Relaxed structures: Pa-3 PdAs2(100) on Fd-3m Ti2C(100)

1 cell of PdAs2(100) on 1 of Ti2C(100), with [010] along [011]; the film is strained by +1.3% and +1.3% in the plane and −0.6% along its normal. The learned potential PET-MAD placed the film on the substrate, for up to three pairs of terminations. DFT then relaxed up to 6 Å on each side of the interface, with the rest of the substrate held and the rest of the film rigid, and the same atoms of each slab alone.

The interface (16 As, 12 C, 8 Pd and 24 Ti atoms), relaxed in r2SCAN+rVV10:
60
Lattice="6.0895 0 0 0 6.0895 0 0 0 35.84" pbc="T T F"
C 1.515 0 6.678
C 4.572 6.088 6.68
Ti 3.043 1.426 6.831
Ti 3.044 4.661 6.829
Ti 6.089 1.419 6.909
Ti 0.002 4.67 6.902
Ti 4.506 0 8.89
C 3.044 1.513 8.889
Ti 1.597 3.045 8.899
Ti 4.488 3.047 8.899
C 3.044 4.576 8.888
Ti 1.582 6.088 8.891
Ti 0 1.595 11.049
Ti 3.044 1.598 10.977
C 1.52 3.044 11.002
C 4.57 3.044 11.001
Ti 0.001 4.496 11.047
Ti 3.045 4.496 10.979
C 6.082 1.516 13.147
Ti 1.439 3.041 13.103
Ti 4.642 3.041 13.092
C 6.085 4.568 13.141
Ti 1.442 6.088 13.186
Ti 4.636 6.086 13.197
Ti 6.079 1.439 15.245
Ti 6.078 4.625 15.228
Ti 3.04 1.439 15.315
Ti 3.055 4.622 15.287
C 1.52 6.074 15.263
C 4.561 6.078 15.306
Ti 1.572 3.063 17.265
Ti 1.621 6.066 17.337
C 3.025 1.507 17.449
C 3.049 4.514 17.402
Ti 4.43 6.059 17.414
Ti 4.457 3.003 17.553
As 0.093 4.63 18.688
As 2.155 1.75 19.331
Pd 5.916 1.026 19.601
Pd 2.793 4.173 19.666
As 5.112 3.295 20.374
As 3.676 0.29 20.479
As 0.58 0.392 22.003
As 2.17 3.469 22.029
Pd 2.904 1.115 22.73
Pd 5.925 4.171 22.692
As 5.246 1.827 23.352
As 3.597 4.878 23.388
As 2.15 1.857 25.005
As 0.545 4.902 25.01
Pd 5.936 1.134 25.668
Pd 2.852 4.175 25.669
As 3.603 0.412 26.309
As 5.182 3.459 26.315
As 0.54 0.534 28.101
As 2.159 3.575 28.1
Pd 2.919 1.232 28.529
Pd 5.87 4.285 28.533
As 5.121 2.068 29.222
As 3.667 5.106 29.224

The strained slab of Pa-3 PdAs2(100) alone (16 As and 8 Pd atoms), relaxed in r2SCAN+rVV10:
24
Lattice="6.0895 0 0 0 6.0895 0 0 0 23.04" pbc="T T F"
As 1.988 2.851 6.638
As 0.595 5.896 6.641
Pd 5.821 2.017 6.856
Pd 2.851 5.061 6.857
As 3.612 1.168 7.339
As 5.06 4.212 7.341
As 0.607 0.261 9.153
As 1.979 3.307 9.152
Pd 2.876 1.079 9.793
Pd 5.799 4.124 9.795
As 5.172 1.77 10.392
As 3.503 4.814 10.392
As 2.094 1.765 12.079
As 0.489 4.81 12.084
Pd 5.88 1.042 12.742
Pd 2.796 4.082 12.743
As 3.547 0.32 13.383
As 5.125 3.366 13.388
As 0.484 0.442 15.175
As 2.103 3.483 15.173
Pd 2.863 1.14 15.603
Pd 5.814 4.192 15.607
As 5.065 1.976 16.295
As 3.611 5.014 16.298
